Relaxed crystal structures

CuAuSn (P63/mmc), relaxed in r2SCAN:
{"group": "P6_3/mmc", "cell": {"a": 4.729, "c": 5.71}, "sites": [["Cu", "2a", 0, 0, 0], ["Sn", "2c", "1/3", "2/3", 0.25], ["Au", "2d", "1/3", "2/3", 0.75]]}

SrCu4Sn2 (I4/mcm), relaxed in PBEsol:
{"group": "I4/mcm", "cell": {"a": 8.105, "c": 7.7}, "sites": [["Sr", "4a", 0, 0, 0.25], ["Cu", "16l", 0.1345, 0.6345, 0.1611], ["Sn", "8h", 0.3378, 0.8378, 0]]}

Sm3Cu4Sn4 (Immm), relaxed in r2SCAN:
{"group": "Immm", "cell": {"a": 4.513, "b": 6.959, "c": 14.865}, "sites": [["Sm", "2a", 0, 0, 0], ["Sm", "4j", 0.5, 0, 0.3671], ["Cu", "8l", 0, 0.3161, 0.3313], ["Sn", "4h", 0, 0.2011, 0.5], ["Sn", "4i", 0, 0, 0.2165]]}
